Relaxed point defects in K2SnS3 (Pnma)

Each is one defect in a periodic cell, named by the atoms that it adds and removes. Nearby atoms may have rearranged, and its site needn't be the most stable one. Unless it was free, the lattice is the bulk crystal's, which may come from another functional.

One interstitial Sn atom (K24S36Sn13, charge +3, atomic moments summing to 0.6 μB), relaxed in r2SCAN:
73
Lattice="0 -12.0232 0 -12.6069 0 0 0 0 -13.7531" pbc="T T T"
K -4.775 -11.037 -13.531
K -4.254 -7.032 -13.468
K -4.298 -3.069 -13.497
S -10.526 -7.014 -12.989
S -11.03 -11.206 -12.652
K -1.513 -11.114 -12.684
S -10.999 -2.827 -12.675
K -0.285 -5.166 -11.784
S -7.153 -11.132 -11.568
S -7.091 -3.008 -11.631
S -6.861 -7.081 -11.531
K -12.537 -8.697 -11.226
Sn -9.14 -7.028 -11.12
Sn -9.308 -3.179 -11.053
Sn -9.371 -10.954 -10.999
S -3.514 -5.036 -10.968
S -3.514 -0.992 -10.995
S -3.359 -9.058 -10.917
Sn -12.226 -1.172 -10.931
S -9.761 -8.982 -9.595
S -9.774 -5.099 -9.62
Sn -2.923 -3.024 -9.64
S -10.007 -1.067 -9.626
Sn -2.96 -11.074 -9.504
Sn -3.014 -6.991 -9.422
S -0.559 -11.223 -9.275
S -0.52 -3.008 -9.346
K -6.393 -5.005 -8.984
K -6.419 -9.079 -8.948
S -0.74 -6.854 -8.898
K -6.333 -1.05 -8.921
S -4.102 -3.013 -7.659
S -4.176 -11.045 -7.556
S -4.416 -7.054 -7.588
K -10.56 -11.024 -7.097
K -10.612 -7.043 -7.125
K -10.559 -3.102 -7.11
K -1.881 -8.954 -6.478
K -1.915 -5.071 -6.452
K -1.817 -1.035 -6.489
S -8.098 -9.061 -6.1
S -8.102 -5.045 -6.109
S -8.079 -1.043 -6.12
S -11.761 -1.064 -4.876
S -11.8 -9.046 -4.84
S -11.798 -5.058 -4.841
K -6.111 -7.036 -4.607
K -6.142 -3.072 -4.553
K -6.16 -11.048 -4.541
Sn -9.529 -9.044 -4.269
Sn -9.53 -5.06 -4.273
Sn -9.502 -1.05 -4.268
S -2.858 -11.048 -4.083
S -2.803 -7.044 -4.093
S -2.856 -3.05 -4.122
S -9.119 -11.062 -2.786
S -9.076 -7.052 -2.804
S -9.086 -3.053 -2.789
Sn -3.341 -1.057 -2.67
Sn -3.292 -9.03 -2.647
Sn -3.239 -5.045 -2.621
K -12.492 -11.08 -2.511
K -12.397 -7.026 -2.377
K -12.43 -3.078 -2.429
S -5.554 -9.013 -2.068
S -5.5 -5.056 -2.061
S -5.597 -1.056 -2.058
S -1.793 -8.938 -0.866
S -1.826 -1.192 -0.915
S -1.779 -5.039 -0.813
K -8.189 -9.003 -0.357
K -8.041 -5.114 -0.359
K -8.343 -1.062 -0.303

One interstitial Sn atom (K24S36Sn13, charge +1, atomic moments summing to 0.6 μB), loosely relaxed in r2SCAN:
73
Lattice="0 -12.0232 0 -12.6069 0 0 0 0 -13.7531" pbc="T T T"
K -4.762 -11.053 -13.489
K -4.28 -7.045 -13.447
K -4.329 -3.061 -13.438
S -10.572 -6.99 -12.981
S -10.862 -10.993 -12.889
S -10.879 -2.939 -12.796
K -1.397 -11.094 -12.655
K -0.221 -5.134 -11.669
S -7.155 -11.133 -11.56
S -6.894 -7.064 -11.618
S -7.072 -3.005 -11.615
K -12.49 -8.742 -11.136
Sn -9.171 -7.024 -11.109
Sn -9.422 -10.972 -11.038
S -3.478 -5.079 -10.967
Sn -9.321 -3.155 -11.045
Sn -12.37 -1.273 -10.953
S -3.484 -0.977 -10.979
S -3.356 -9.067 -10.934
S -10.06 -1.087 -9.675
S -9.72 -8.955 -9.599
S -9.751 -5.113 -9.613
Sn -2.93 -3.037 -9.628
Sn -2.961 -11.063 -9.481
Sn -3.025 -7.025 -9.449
S -0.543 -3.042 -9.168
S -0.602 -11.153 -9.085
K -6.413 -9.087 -9.058
K -6.38 -5.026 -9.066
K -6.348 -1.051 -9.023
S -0.756 -6.904 -8.839
S -4.169 -3.028 -7.658
S -4.264 -11.055 -7.567
S -4.435 -7.074 -7.598
K -10.568 -11.024 -7.149
K -10.618 -7.039 -7.145
K -10.56 -3.095 -7.138
K -1.886 -9.01 -6.527
K -1.929 -5.062 -6.492
K -1.83 -1.041 -6.545
S -8.096 -9.051 -6.113
S -8.101 -5.045 -6.109
S -8.08 -1.043 -6.142
S -11.796 -9.038 -4.814
S -11.8 -5.047 -4.801
S -11.766 -1.059 -4.849
K -6.123 -11.047 -4.606
K -6.098 -7.036 -4.625
K -6.104 -3.065 -4.605
Sn -9.517 -9.042 -4.275
Sn -9.522 -5.052 -4.267
Sn -9.494 -1.043 -4.285
S -2.83 -11.05 -4.082
S -2.799 -7.04 -4.089
S -2.825 -3.053 -4.103
S -9.079 -11.062 -2.814
S -9.05 -7.049 -2.808
S -9.05 -3.038 -2.807
Sn -3.301 -9.034 -2.654
Sn -3.344 -1.053 -2.67
Sn -3.238 -5.044 -2.605
K -12.452 -11.072 -2.453
K -12.376 -7.024 -2.315
K -12.395 -3.058 -2.334
S -5.565 -9.03 -2.082
S -5.507 -5.047 -2.061
S -5.607 -1.051 -2.085
S -1.813 -8.944 -0.867
S -1.859 -1.166 -0.89
S -1.789 -5.037 -0.787
K -8.268 -9.036 -0.303
K -8.114 -5.062 -0.309
K -8.394 -1.038 -0.251

S in place of one K atom (K23S37Sn12, charge +1), loosely relaxed in r2SCAN:
72
Lattice="0 -12.0232 0 -12.6069 0 0 0 0 -13.7531" pbc="T T T"
K -4.387 -11.02 -13.453
K -4.397 -7.014 -13.46
K -4.393 -3.011 -13.461
S -10.771 -7.012 -13.066
S -10.772 -3.002 -13.063
S -10.736 -11.022 -13.001
S -7.078 -11.019 -11.684
S -7.082 -7.005 -11.733
S -7.079 -3.011 -11.734
K -0.198 -9.012 -11.474
K -0.199 -5.008 -11.487
K -0.197 -1.004 -11.469
Sn -9.362 -7.025 -11.21
Sn -9.359 -2.991 -11.21
Sn -9.351 -11.021 -11.126
S -3.599 -8.988 -10.948
S -3.568 -5.009 -10.94
S -3.598 -1.03 -10.948
S -9.855 -5.006 -9.762
S -9.855 -8.99 -9.735
S -9.85 -1.028 -9.731
Sn -3.089 -11.02 -9.533
Sn -3.082 -7.008 -9.489
Sn -3.084 -3.012 -9.488
K -6.509 -9.011 -9.196
K -6.504 -5.006 -9.207
K -6.509 -1.007 -9.2
S -0.826 -11.021 -9.01
S -0.805 -7.013 -8.953
S -0.805 -3.004 -8.953
S -4.512 -11.021 -7.679
S -4.499 -7.009 -7.637
S -4.501 -3.005 -7.637
K -10.63 -7.081 -7.312
K -10.634 -2.934 -7.313
K -2.031 -9.053 -6.639
K -1.974 -5.006 -6.599
K -2.031 -0.967 -6.639
S -8.026 -8.987 -6.194
S -8.155 -5.011 -6.174
S -8.026 -1.033 -6.196
S -11.672 -11.024 -5.872
K -5.9 -11.02 -4.809
K -5.961 -6.967 -4.757
S -11.874 -5.005 -4.764
K -5.955 -3.054 -4.769
S -11.751 -9.294 -4.737
S -11.752 -0.729 -4.735
Sn -9.579 -5.005 -4.36
Sn -9.288 -9.037 -4.303
Sn -9.289 -0.979 -4.304
S -2.566 -11.025 -3.997
S -2.59 -7.022 -4.024
S -2.585 -3.004 -4.023
S -9.189 -7.041 -2.857
S -9.18 -2.975 -2.858
S -9.031 -11.02 -2.826
Sn -3.204 -9.012 -2.598
Sn -3.197 -5.011 -2.602
Sn -3.203 -1.016 -2.6
S -5.511 -9.032 -2.242
S -5.503 -5.013 -2.223
S -5.511 -0.998 -2.245
K -12.444 -6.958 -2.019
K -12.434 -3.069 -2.003
K -12.404 -11.023 -1.837
S -1.896 -8.998 -0.673
S -1.913 -5.014 -0.662
S -1.896 -1.025 -0.673
K -8.199 -9.02 -0.308
K -8.216 -5.004 -0.348
K -8.191 -0.997 -0.307

S in place of one K atom (K23S37Sn12, charge -1), loosely relaxed in r2SCAN:
72
Lattice="0 -12.0232 0 -12.6069 0 0 0 0 -13.7531" pbc="T T T"
K -4.371 -11.069 -13.4
K -4.326 -7.05 -13.394
K -4.4 -3.028 -13.368
S -10.765 -10.987 -13.06
S -10.767 -6.972 -13.066
S -10.841 -2.97 -13.033
S -7.116 -11.023 -11.686
S -7.058 -6.957 -11.686
S -7.133 -2.955 -11.672
K -0.212 -8.986 -11.521
K -0.228 -4.991 -11.517
K -0.241 -0.966 -11.519
Sn -9.398 -11.007 -11.161
Sn -9.35 -6.964 -11.22
Sn -9.419 -2.938 -11.192
S -3.655 -8.99 -10.893
S -3.655 -4.994 -10.855
S -3.639 -1.002 -10.878
S -9.873 -8.925 -9.799
S -9.9 -4.98 -9.761
S -9.934 -0.975 -9.723
Sn -3.097 -11.004 -9.455
Sn -3.167 -7.004 -9.424
Sn -3.096 -2.988 -9.413
K -6.544 -9.002 -9.195
K -6.578 -0.957 -9.062
S -0.814 -10.991 -9.035
S -0.877 -6.992 -8.979
K -6.585 -4.938 -9.038
S -0.797 -3.007 -8.998
S -4.494 -10.963 -7.591
S -4.548 -7.004 -7.552
S -4.463 -2.966 -7.537
K -10.877 -7.067 -7.26
K -10.574 -3.1 -7.177
S -9.933 -10.479 -6.989
K -1.828 -9.081 -6.567
K -1.8 -0.946 -6.603
K -1.938 -4.99 -6.514
S -8.584 -9.047 -6.322
S -7.875 -1.331 -6.157
S -8.128 -5.344 -6.144
Sn -9.697 -0.226 -5.236
S -11.797 -1.141 -4.878
S -11.792 -5.128 -4.812
K -6.002 -11.193 -4.65
K -5.991 -7.06 -4.537
S -12.072 -8.911 -4.437
K -6.194 -3.189 -4.414
Sn -9.502 -4.993 -4.26
Sn -9.787 -8.846 -4.171
S -2.683 -11.081 -4
S -2.684 -7.045 -3.973
S -2.723 -3.05 -3.994
S -9.009 -10.952 -3.199
S -8.925 -7.06 -2.83
S -8.989 -3.25 -2.786
Sn -3.177 -9.074 -2.554
Sn -3.165 -5.041 -2.514
Sn -3.191 -1.054 -2.535
K -12.207 -3.039 -2.294
K -12.337 -11.153 -2.201
S -5.478 -9.109 -2.122
K -12.36 -6.932 -2.037
S -5.441 -5.113 -1.99
S -5.474 -1.053 -2.031
S -1.818 -9.076 -0.668
S -1.773 -1.07 -0.698
S -1.783 -4.978 -0.648
K -8.387 -1.054 -0.534
K -8.223 -9.031 -0.338
K -8.262 -4.993 -0.323

S in place of one K atom (K23S37Sn12, charge -3), relaxed in r2SCAN:
72
Lattice="0 -12.0232 0 -12.6069 0 0 0 0 -13.7531" pbc="T T T"
K -4.371 -6.959 -13.461
K -4.366 -3.059 -13.461
K -4.454 -11.021 -13.249
S -10.822 -6.96 -13.17
S -10.822 -3.073 -13.175
S -10.888 -11.027 -12.603
S -7.066 -6.944 -11.927
S -7.06 -3.082 -11.933
K -0.234 -8.922 -11.411
K -0.204 -5.015 -11.444
Sn -9.337 -3.121 -11.351
K -0.235 -1.113 -11.414
S -7.389 -11.023 -11.343
Sn -9.342 -6.91 -11.343
S -3.747 -8.791 -10.97
S -3.74 -1.236 -10.972
S -3.601 -5.016 -10.902
Sn -9.67 -11.029 -10.535
S -9.849 -5.013 -9.853
S -9.827 -8.576 -9.75
S -9.817 -1.46 -9.751
Sn -2.824 -11.018 -9.568
Sn -3.185 -7.008 -9.453
Sn -3.184 -3.022 -9.458
K -6.575 -5.007 -9.245
K -6.507 -9.001 -9.115
K -6.504 -1.028 -9.121
S -0.168 -11.037 -8.899
S -0.896 -7 -8.897
S -0.895 -3.039 -8.901
S -10.769 -11.035 -8.162
S -4.26 -11.02 -7.636
S -4.563 -6.957 -7.565
S -4.556 -3.061 -7.564
K -10.698 -7.201 -7.187
K -10.713 -2.796 -7.184
K -1.7 -9.126 -6.606
K -2.01 -5.016 -6.557
K -1.737 -0.924 -6.605
S -8.177 -5.004 -6.222
S -8.054 -9 -6.094
S -8.057 -1.006 -6.092
S -11.839 -5.003 -4.778
K -5.994 -11.014 -4.746
K -6.081 -6.997 -4.694
K -6.084 -3.014 -4.696
S -11.835 -8.996 -4.541
S -11.84 -1 -4.547
Sn -9.523 -9.054 -4.312
Sn -9.54 -5 -4.337
Sn -9.529 -0.949 -4.312
S -2.672 -11.018 -3.998
S -2.683 -7.041 -4.029
S -2.683 -2.976 -4.026
S -8.982 -6.993 -2.897
S -8.984 -3.011 -2.897
S -8.979 -11.015 -2.806
Sn -3.189 -5.009 -2.62
Sn -3.213 -9.03 -2.549
Sn -3.212 -0.983 -2.549
K -12.34 -6.96 -2.166
S -5.482 -5.007 -2.203
K -12.342 -3.033 -2.169
S -5.504 -9.03 -2.096
S -5.502 -0.984 -2.096
K -12.301 -11.015 -2.007
S -1.833 -9.008 -0.682
S -1.843 -5.004 -0.725
S -1.834 -0.999 -0.681
K -8.245 -5.011 -0.499
K -8.422 -9.149 -0.137
K -8.418 -0.871 -0.135

S in place of one K atom (K23S37Sn12, charge -2, atomic moments summing to 0.7 μB), loosely relaxed in r2SCAN:
72
Lattice="0 -12.0232 0 -12.6069 0 0 0 0 -13.7531" pbc="T T T"
K -4.34 -3.028 -13.45
K -4.391 -6.94 -13.412
K -4.516 -11 -13.288
S -10.761 -6.967 -13.072
S -10.757 -3.063 -13.005
S -10.883 -11.073 -12.907
S -6.985 -3.183 -11.89
S -7.057 -7.061 -11.738
K -0.329 -1.135 -11.702
K -0.215 -8.873 -11.593
S -7.397 -11.02 -11.502
K -0.157 -4.996 -11.372
Sn -9.338 -7.041 -11.205
Sn -9.236 -3.168 -11.227
S -3.583 -1.21 -10.976
S -3.573 -8.768 -10.939
S -3.559 -4.98 -10.874
Sn -9.719 -11.123 -10.832
Sn -2.829 -10.96 -9.718
S -9.917 -8.829 -9.694
S -9.802 -5.092 -9.742
S -9.365 -1.444 -9.594
Sn -3.141 -6.933 -9.392
Sn -3.111 -3.011 -9.413
K -6.316 -0.94 -9.169
S -11.599 -11.83 -9.129
K -6.54 -9.045 -9.101
K -6.529 -4.987 -9.138
S -0.821 -2.904 -8.906
S -0.457 -10.41 -8.75
S -0.862 -6.911 -8.836
S -4.113 -10.961 -7.728
S -4.558 -6.973 -7.534
S -4.496 -3.008 -7.535
K -10.711 -7.153 -7.17
K -10.673 -2.871 -7.192
K -1.629 -0.761 -6.589
K -1.945 -4.91 -6.506
K -1.959 -8.873 -6.425
S -8.186 -5.01 -6.171
S -8.062 -8.986 -6.108
S -8.056 -1.022 -6.095
S -11.849 -5.023 -4.728
K -6.098 -3.023 -4.652
K -6.08 -11.01 -4.647
S -11.853 -9.016 -4.624
K -6.112 -6.977 -4.624
S -11.824 -1.07 -4.566
Sn -9.548 -9.064 -4.333
Sn -9.551 -5.016 -4.288
Sn -9.516 -0.983 -4.305
S -2.749 -10.983 -4.002
S -2.709 -6.999 -3.965
S -2.701 -2.97 -4.003
S -9.017 -7.028 -2.866
S -8.992 -11.019 -2.833
S -8.992 -3.031 -2.845
Sn -3.254 -0.97 -2.568
Sn -3.25 -9.006 -2.515
Sn -3.189 -4.973 -2.55
K -12.343 -7.014 -2.162
K -12.333 -11.018 -2.121
S -5.481 -4.982 -2.116
K -12.317 -3.035 -2.117
S -5.534 -0.978 -2.073
S -5.538 -8.997 -2.048
S -1.848 -9.023 -0.667
S -1.812 -5.003 -0.673
S -1.852 -0.975 -0.72
K -8.227 -5.083 -0.408
K -8.399 -9.119 -0.226
K -8.361 -0.977 -0.214

K in place of one S atom (K25S35Sn12, charge +1), relaxed in r2SCAN:
72
Lattice="0 -12.0232 0 -12.6069 0 0 0 0 -13.7531" pbc="T T T"
K -4.334 -11.018 -13.312
K -4.29 -6.991 -13.344
K -4.291 -3.027 -13.342
S -10.784 -7.442 -13.035
S -10.781 -2.601 -13.038
S -7.282 -11.026 -11.801
S -7.067 -6.968 -11.712
S -7.065 -3.061 -11.71
K -0.209 -5.012 -11.577
Sn -9.612 -11.029 -11.273
Sn -9.341 -7.115 -11.19
Sn -9.341 -2.92 -11.192
K -0.187 -1.11 -11.051
K -0.19 -8.924 -11.042
S -3.488 -9.013 -10.863
S -3.602 -5.01 -10.863
S -3.485 -1.008 -10.866
S -9.992 -5.017 -9.939
S -9.751 -8.94 -9.605
S -9.75 -1.096 -9.604
Sn -3.078 -11.023 -9.381
Sn -3.12 -6.982 -9.378
Sn -3.119 -3.038 -9.379
K -6.522 -9.064 -9.212
K -6.522 -0.963 -9.215
K -6.591 -5.01 -9.098
S -0.803 -11.028 -8.802
S -0.849 -6.912 -8.835
S -0.848 -3.11 -8.835
S -4.535 -11.025 -7.586
S -4.575 -7.029 -7.576
S -4.572 -2.992 -7.575
K -10.587 -6.939 -7.278
K -10.589 -3.093 -7.278
K -10.529 -11.025 -7.235
K -2.005 -8.975 -6.534
K -1.979 -5.009 -6.455
K -2.002 -1.046 -6.529
S -8.067 -5.015 -6.135
S -8.026 -9.074 -6.023
S -8.024 -0.951 -6.023
S -11.774 -8.851 -4.988
S -11.772 -1.174 -4.99
S -11.789 -5.014 -4.809
K -6.044 -7.021 -4.596
K -6.043 -3.007 -4.6
K -6.106 -11.024 -4.456
Sn -9.544 -8.977 -4.285
Sn -9.514 -5.01 -4.317
Sn -9.544 -1.049 -4.286
S -2.908 -11.019 -4.091
S -2.688 -7.009 -3.972
S -2.683 -3.01 -3.968
K -0.039 -11.026 -3.132
S -9.042 -6.998 -2.82
S -9.036 -3.026 -2.82
S -9.369 -11.024 -2.711
Sn -3.137 -9.019 -2.541
Sn -3.222 -5.009 -2.516
Sn -3.13 -0.997 -2.539
K -12.336 -6.948 -2.272
K -12.331 -3.075 -2.267
S -5.502 -5.011 -2.036
S -5.384 -8.996 -1.944
S -5.376 -1.025 -1.94
S -1.573 -9.091 -0.809
S -1.56 -0.915 -0.812
S -1.798 -5.007 -0.677
K -7.986 -8.918 -0.358
K -7.984 -1.114 -0.354
K -8.25 -5.014 -0.307
K -11.704 -10.994 -0.211

K in place of one S atom (K25S35Sn12, charge +3), relaxed in r2SCAN:
72
Lattice="0 -12.0232 0 -12.6069 0 0 0 0 -13.7531" pbc="T T T"
K -4.032 -11.023 -13.568
K -4.355 -7.002 -13.435
K -4.357 -3.022 -13.431
S -10.628 -6.994 -12.992
S -10.629 -3.034 -12.994
S -10.65 -11.025 -12.883
K -0.456 -8.699 -12.036
K -0.455 -1.326 -12.033
S -6.987 -7.609 -11.514
K -0.051 -5.012 -11.479
S -6.99 -2.41 -11.516
K -7.425 -11.021 -11.323
Sn -9.261 -7.129 -11.129
Sn -9.264 -2.893 -11.131
S -3.596 -9.05 -10.966
S -3.452 -5.01 -10.959
S -3.592 -0.974 -10.967
Sn -10.863 -11.023 -10.586
S -9.507 -5.01 -9.75
Sn -2.854 -11.023 -9.703
S -9.681 -9.13 -9.558
S -9.687 -0.897 -9.555
Sn -2.957 -7.006 -9.498
Sn -2.957 -3.017 -9.495
S -0.402 -11.022 -9.335
S -0.661 -7.157 -9.152
K -6.317 -5.008 -9.192
S -0.661 -2.868 -9.15
K -6.324 -8.926 -8.482
K -6.326 -1.1 -8.486
S -3.929 -11.023 -7.656
S -4.258 -6.922 -7.583
S -4.258 -3.097 -7.58
K -10.638 -7.003 -7.258
K -10.64 -3.019 -7.257
K -10.565 -11.023 -7.005
K -1.842 -5.011 -6.569
K -1.86 -8.904 -6.503
K -1.858 -1.12 -6.503
S -8.108 -5.013 -6.176
S -8.115 -9.037 -6.018
S -8.117 -0.987 -6.02
S -11.858 -8.988 -4.864
S -11.847 -5.009 -4.933
S -11.858 -1.03 -4.862
K -6.195 -6.966 -4.476
K -6.193 -3.051 -4.484
Sn -9.583 -5.009 -4.387
K -6.266 -11.026 -4.329
Sn -9.615 -8.99 -4.245
Sn -9.615 -1.032 -4.244
S -2.971 -11.023 -4.128
S -2.923 -6.987 -4.08
S -2.918 -3.039 -4.077
S -9.228 -11.022 -2.763
S -9.175 -6.963 -2.842
S -9.17 -3.058 -2.843
Sn -3.365 -9.002 -2.666
Sn -3.363 -1.023 -2.666
Sn -3.315 -5.013 -2.55
K -12.544 -11.021 -2.462
K -12.51 -6.953 -2.425
K -12.504 -3.067 -2.42
S -5.581 -5.01 -1.968
S -5.588 -9.018 -1.931
S -5.585 -1.008 -1.93
S -1.827 -9.006 -0.92
S -1.826 -1.015 -0.92
S -1.841 -5.01 -0.749
K -8.409 -8.883 -0.521
K -8.408 -1.14 -0.52
K -8.262 -5.014 -0.353

K in place of one S atom (K25S35Sn12, charge -1), relaxed in r2SCAN:
72
Lattice="0 -12.0232 0 -12.6069 0 0 0 0 -13.7531" pbc="T T T"
K -4.231 -11.019 -13.412
K -4.341 -6.984 -13.384
K -4.345 -3.023 -13.383
S -10.595 -11.026 -13.341
S -10.817 -6.945 -12.942
S -10.817 -3.08 -12.947
S -7.062 -11.023 -11.91
K -0.192 -9.042 -11.636
K -0.191 -0.982 -11.635
S -7.132 -6.942 -11.506
K -0.298 -5.009 -11.53
S -7.131 -3.071 -11.508
Sn -9.335 -11.023 -11.359
Sn -9.431 -6.966 -11.066
Sn -9.431 -3.053 -11.071
S -3.589 -9.007 -10.943
S -3.612 -5.009 -10.877
S -3.586 -1.015 -10.94
S -9.911 -9.115 -9.827
S -9.912 -0.906 -9.827
S -9.976 -5.007 -9.6
Sn -3.012 -11.021 -9.541
Sn -3.056 -7.029 -9.456
Sn -3.055 -2.994 -9.451
S -0.725 -11.024 -9.117
S -0.759 -7.036 -9.055
S -0.758 -2.985 -9.05
K -6.574 -9.018 -9.019
K -6.577 -1.003 -9.015
K -6.551 -5.005 -8.895
S -4.382 -11.021 -7.673
S -4.413 -7.043 -7.575
S -4.412 -2.97 -7.571
K -10.561 -11.029 -7.134
K -10.601 -7.065 -7.076
K -10.584 -2.945 -7.061
K -1.799 -9.029 -6.584
K -1.854 -5.011 -6.584
K -1.786 -0.989 -6.575
S -8.198 -8.947 -6.192
S -8.177 -5.009 -6.143
S -8.196 -1.052 -6.15
K -6.091 -11.007 -5.137
S -11.802 -8.99 -4.886
S -11.868 -5.011 -4.86
S -11.794 -1.031 -4.867
K -6.278 -7.009 -4.578
K -6.28 -3.013 -4.575
Sn -9.581 -5.021 -4.254
S -2.884 -11.017 -4.074
Sn -9.487 -9.215 -4.115
S -2.85 -7.008 -4.065
S -2.853 -3.01 -4.067
Sn -9.489 -0.817 -4.069
S -9.101 -6.916 -2.819
S -9.103 -3.139 -2.81
Sn -3.259 -9.001 -2.612
Sn -3.276 -5.007 -2.573
Sn -3.263 -1.015 -2.617
K -12.426 -11.019 -2.492
K -12.373 -7.032 -2.411
K -12.371 -2.993 -2.397
S -5.528 -8.946 -2.009
S -5.535 -5.006 -1.991
S -5.533 -1.061 -2.02
K -7.685 -11.011 -1.837
S -1.813 -9.023 -0.794
S -1.8 -5.008 -0.776
S -1.822 -0.993 -0.795
K -8.361 -5.019 -0.359
K -8.334 -8.53 -0.208
K -8.335 -1.493 -0.225

K in place of one S atom (K25S35Sn12, charge +2, atomic moments summing to 0.7 μB), relaxed in r2SCAN:
72
Lattice="0 -12.0232 0 -12.6069 0 0 0 0 -13.7531" pbc="T T T"
K -3.988 -11.018 -13.545
K -4.334 -6.998 -13.457
K -4.327 -3.025 -13.461
S -10.694 -7.004 -13.002
S -10.693 -3.022 -13
S -10.465 -11.026 -12.828
K -0.426 -8.779 -11.88
K -0.427 -1.243 -11.881
S -7.011 -7.448 -11.666
S -7.009 -2.583 -11.662
K -0.104 -5.012 -11.505
K -7.322 -11.033 -11.346
Sn -9.292 -7.102 -11.147
Sn -9.291 -2.928 -11.146
S -3.541 -5.011 -10.963
S -3.712 -9.028 -10.934
S -3.716 -0.992 -10.934
Sn -10.778 -11.024 -10.504
S -9.611 -5.016 -9.774
Sn -3 -11.023 -9.599
S -9.592 -8.984 -9.541
Sn -3.042 -7 -9.501
Sn -3.042 -3.021 -9.502
S -9.589 -1.039 -9.544
S -0.549 -11.026 -9.397
K -6.392 -5.01 -9.217
S -0.748 -7.113 -9.114
S -0.748 -2.911 -9.115
K -6.417 -8.816 -8.611
K -6.417 -1.207 -8.606
S -4.271 -11.021 -7.636
S -4.325 -6.91 -7.568
S -4.322 -3.105 -7.567
K -10.651 -6.989 -7.246
K -10.647 -3.023 -7.245
K -10.585 -11.019 -7.025
K -1.86 -5.005 -6.59
K -1.921 -8.969 -6.547
K -1.918 -1.045 -6.549
S -8.098 -5.013 -6.181
S -8.117 -9.041 -6.031
S -8.119 -0.987 -6.03
S -11.828 -5.007 -4.881
S -11.851 -8.992 -4.817
S -11.852 -1.026 -4.814
K -6.138 -6.99 -4.553
K -6.171 -11.027 -4.461
K -6.136 -3.033 -4.549
Sn -9.556 -5.01 -4.372
Sn -9.593 -8.994 -4.245
Sn -9.594 -1.029 -4.244
S -2.843 -11.024 -4.091
S -2.812 -6.999 -4.072
S -2.81 -3.026 -4.071
S -9.103 -6.963 -2.855
S -9.102 -3.06 -2.854
S -9.167 -11.024 -2.776
Sn -3.291 -9 -2.648
Sn -3.257 -5.013 -2.577
Sn -3.288 -1.025 -2.647
K -12.474 -11.017 -2.365
K -12.436 -6.962 -2.341
K -12.431 -3.056 -2.332
S -5.535 -9.035 -1.987
S -5.528 -5.014 -2.042
S -5.532 -0.992 -1.985
S -1.798 -8.992 -0.862
S -1.795 -1.024 -0.861
S -1.818 -5.011 -0.747
K -8.418 -8.88 -0.516
K -8.414 -1.149 -0.516
K -8.217 -5.009 -0.306

K in place of one Sn atom (K25S36Sn11, charge -3), loosely relaxed in r2SCAN:
72
Lattice="0 -12.0232 0 -12.6069 0 0 0 0 -13.7531" pbc="T T T"
K -4.16 -11.022 -13.584
K -4.442 -3.011 -13.451
K -4.449 -7.015 -13.446
S -10.761 -11.018 -13.272
S -10.862 -6.916 -12.972
S -10.862 -3.098 -12.974
S -7.203 -7.116 -11.769
S -7.201 -2.906 -11.774
K -0.04 -9.131 -11.474
K -0.04 -0.875 -11.476
K -0.199 -5.002 -11.353
K -8.784 -11.019 -11.084
S -5.818 -11.016 -11.069
Sn -9.472 -7.033 -11.075
Sn -9.47 -2.987 -11.077
S -3.472 -8.682 -11.008
S -3.488 -1.338 -11.008
S -3.479 -5.006 -10.898
Sn -3.728 -11.02 -9.757
S -9.782 -5.009 -9.671
S -9.916 -8.729 -9.494
S -9.912 -1.293 -9.496
Sn -2.989 -6.963 -9.444
Sn -2.991 -3.05 -9.443
K -6.44 -5.01 -9.342
S -1.35 -11.018 -9.195
K -6.582 -8.827 -8.979
K -6.574 -1.191 -8.991
S -0.733 -6.978 -8.805
S -0.734 -3.034 -8.807
S -4.442 -6.927 -7.59
S -4.444 -3.091 -7.587
S -4.651 -11.017 -7.548
K -10.731 -11.02 -7.403
K -10.686 -6.937 -7.133
K -10.682 -3.091 -7.132
K -2.105 -9.113 -6.716
K -2.109 -0.902 -6.719
K -1.913 -5.006 -6.525
S -8.148 -9.011 -6.15
S -8.145 -1.015 -6.154
S -8.134 -5.016 -6.12
S -11.829 -9.023 -4.753
S -11.828 -1.001 -4.753
K -6.088 -11.023 -4.726
K -6.04 -7.027 -4.735
K -6.04 -3.006 -4.735
S -11.8 -5.015 -4.631
Sn -9.541 -9.043 -4.303
Sn -9.54 -0.98 -4.308
Sn -9.499 -5.01 -4.238
S -2.691 -11.029 -4.076
S -2.681 -7.001 -4.076
S -2.678 -3.025 -4.079
S -8.932 -11.025 -2.898
S -8.973 -7.034 -2.848
S -8.971 -2.989 -2.848
Sn -3.227 -9.007 -2.655
Sn -3.229 -1.026 -2.652
Sn -3.224 -5.012 -2.619
S -5.52 -9.017 -2.205
S -5.524 -5.016 -2.194
S -5.523 -1.007 -2.207
K -12.364 -11.025 -2.132
K -12.343 -7.046 -2.123
K -12.344 -2.986 -2.119
S -1.859 -8.986 -0.786
S -1.86 -1.041 -0.783
S -1.868 -5.016 -0.738
K -8.586 -8.992 -0.337
K -8.586 -1.027 -0.34
K -8.349 -5.01 -0.247
